Relaxed surfaces of La2Si3O9 (C2/c)

Miller indices refer to the conventional cell with roughly a = 11.8 Å, b = 6.8 Å, c = 10.7 Å, beta = 111.5°. A slab's termination, or an adsorbate's site, needn't be the most stable one. Unless it was free, the lattice is the bulk crystal's, which may come from another functional.

A (100) slab (8 La, 36 O and 12 Si atoms), relaxed in r2SCAN:
56
Lattice="6.9207 0 0 0 10.9653 0 0 0 26.4583" pbc="T T F"
O 4.519 2.855 7.987
O 2.402 8.337 7.987
Si 3.823 3.931 8.912
Si 3.098 9.414 8.912
O 2.886 0.037 8.968
O 2.172 3.749 9.029
O 4.034 5.52 8.968
O 4.749 9.231 9.029
La 5.112 1.053 9.335
La 1.809 6.536 9.335
O 0.307 2.001 10.029
O 6.613 7.484 10.029
Si 1.135 3.359 10.261
Si 5.786 8.841 10.261
O 4.409 3.469 10.433
O 2.511 8.951 10.433
O 0.335 4.729 10.474
O 6.585 10.212 10.474
La 1.623 0.252 11.301
La 5.298 5.735 11.301
O 3.954 1.188 11.509
O 2.967 6.671 11.509
O 2.089 2.965 11.568
O 4.832 8.448 11.568
Si 3.715 2.763 11.765
Si 3.206 8.245 11.765
O 4.354 3.584 12.964
O 2.567 9.067 12.964
O 0.894 0.587 13.494
O 6.027 6.069 13.494
Si 0.254 1.408 14.693
Si 6.667 6.891 14.693
O 5.549 1.205 14.89
O 0.494 2.982 14.949
O 1.372 6.688 14.89
O 6.427 8.465 14.949
La 5.083 3.918 15.157
La 1.838 9.401 15.157
O 0.949 0.702 16.025
O 3.125 4.924 15.984
O 5.972 6.184 16.025
O 3.796 10.407 15.984
Si 4.595 0.812 16.198
Si 2.325 6.295 16.198
O 3.768 2.169 16.429
O 3.153 7.652 16.429
La 1.652 3.118 17.123
La 5.269 8.6 17.123
O 5.632 0.422 17.429
O 1.288 5.905 17.429
Si 0.363 0.239 17.547
O 6.347 4.133 17.49
Si 6.558 5.722 17.547
O 0.574 9.616 17.49
O 1.058 1.316 18.472
O 5.863 6.799 18.472

A (10-1) slab (12 La, 54 O and 18 Si atoms), relaxed in r2SCAN:
84
Lattice="6.9207 0 0 0 13.037 0 0 0 30.4176" pbc="T T F"
O 0.789 2.889 7.957
O 2.671 9.408 7.957
La 2.001 4.61 8.949
La 1.459 11.129 8.949
Si 0.416 1.837 9.093
Si 3.044 8.356 9.093
O 1.109 0.392 9.186
O 2.351 6.91 9.186
O 3.877 3.627 9.416
O 6.504 10.145 9.416
O 5.745 1.742 9.454
O 4.636 8.261 9.454
Si 4.745 2.676 10.349
Si 5.636 9.194 10.349
O 1.086 2.608 10.464
O 2.374 9.126 10.464
O 1.081 5.029 11.248
O 2.379 11.547 11.248
O 5.724 3.6 11.344
O 4.657 10.119 11.344
O 3.923 1.819 11.451
O 6.458 8.337 11.451
Si 0.419 3.613 11.618
Si 3.041 10.131 11.618
La 1.879 0.727 12
La 1.582 7.245 12
O 6.49 0.059 12.676
O 3.892 6.577 12.676
O 0.64 2.814 12.981
O 2.82 9.332 12.981
La 5.214 2.165 13.589
La 5.167 8.684 13.589
Si 3.709 5.706 14.005
Si 6.672 12.224 14.005
O 3.199 0.957 14.092
O 0.262 7.475 14.092
O 4.413 4.3 14.285
O 2.083 5.708 14.303
O 5.968 10.818 14.285
O 1.377 12.227 14.303
Si 2.373 0.153 15.209
O 6.012 0.153 15.209
Si 1.087 6.672 15.209
O 4.369 6.672 15.209
O 1.377 1.116 16.115
O 5.968 2.525 16.132
O 2.083 7.635 16.115
O 4.413 9.044 16.132
O 0.262 5.868 16.326
O 3.199 12.387 16.326
Si 6.672 1.119 16.412
Si 3.709 7.638 16.412
La 5.167 4.66 16.828
La 5.214 11.178 16.828
O 2.82 4.011 17.437
O 0.64 10.53 17.437
O 6.49 0.247 17.742
O 3.892 6.766 17.742
La 1.582 6.098 18.417
La 1.879 12.617 18.417
Si 3.041 3.212 18.799
Si 0.419 9.731 18.799
O 6.458 5.006 18.967
O 3.923 11.525 18.967
O 4.657 3.225 19.074
O 5.724 9.743 19.074
O 2.379 1.796 19.17
O 1.081 8.315 19.17
O 2.374 4.217 19.953
O 1.086 10.736 19.953
Si 5.636 4.149 20.068
Si 4.745 10.668 20.068
O 6.504 3.198 21.002
O 4.636 5.083 20.963
O 3.877 9.717 21.002
O 5.745 11.601 20.963
O 2.351 6.433 21.232
O 1.109 12.952 21.232
Si 3.044 4.988 21.325
Si 0.416 11.506 21.325
La 1.459 2.215 21.469
La 2.001 8.733 21.469
O 2.671 3.936 22.461
O 0.789 10.454 22.461
